Relaxed surfaces of MnTa3S6 (P63/mcm)

Miller indices refer to the conventional cell with roughly a = 5.8 Å, c = 12.6 Å. A slab's termination, or an adsorbate's site, needn't be the most stable one. Unless it was free, the lattice is the bulk crystal's, which may come from another functional.

A (0001) slab (4 Mn, 24 S and 12 Ta atoms, net moment 17.7 μB), relaxed in r2SCAN+rVV10:
40
Lattice="5.7665 0 0 0 9.9878 0 0 0 27.4081" pbc="T T F"
Mn 0.025 0 7.753
S 3.812 0 8.998
S 0.983 1.708 9.016
S 3.841 3.335 9.017
S 0.947 4.994 9.033
S 3.841 6.653 9.017
S 0.983 8.279 9.016
Ta 0.003 0 10.611
Ta 2.912 1.676 10.585
Ta 5.735 3.346 10.584
Ta 2.877 4.994 10.565
Ta 5.735 6.642 10.584
Ta 2.912 8.311 10.585
S 3.818 0 12.148
S 0.981 1.698 12.131
S 0.934 4.994 12.144
S 0.981 8.29 12.131
S 3.847 3.315 12.156
S 3.847 6.673 12.156
Mn 0.028 0 13.691
Mn 2.856 4.994 13.717
S 1.95 0 15.264
S 4.803 1.679 15.252
S 1.902 3.296 15.277
S 4.832 4.994 15.26
S 1.902 6.692 15.277
S 4.803 8.309 15.252
Ta 0.006 0 16.843
Ta 2.914 1.648 16.824
Ta 5.738 3.317 16.823
Ta 2.881 4.994 16.797
Ta 5.738 6.67 16.823
Ta 2.914 8.339 16.824
S 1.936 0 18.376
S 4.809 1.659 18.391
S 1.9 3.285 18.392
S 4.837 4.994 18.41
S 1.9 6.702 18.392
S 4.809 8.329 18.391
Mn 2.858 4.994 19.655

A (0001) slab (2 Mn, 12 S and 6 Ta atoms, net moment 9.2 μB), relaxed in r2SCAN+rVV10 with the first 10 atoms held:
20
Lattice="5.7665 0 0 -2.8832 4.9939 0 0 0 25.8409" pbc="T T F"
Ta 0 0 10.577
Ta 2.883 1.665 10.577
Ta 0 3.329 10.577
S 3.82 0 12.137
S 0.973 1.686 12.137
S -1.91 3.308 12.137
Mn 0 0 13.704
S 1.947 0 15.271
S -0.973 1.686 15.271
S 1.91 3.308 15.271
Mn 0 0 7.649
S 3.812 0 8.997
S 0.977 1.693 8.997
S -1.906 3.301 8.997
Ta 2.883 1.665 16.841
Ta 0 3.329 16.841
Ta 0 0 16.852
S 1.923 0 18.382
S -0.961 1.665 18.382
S 1.922 3.329 18.382
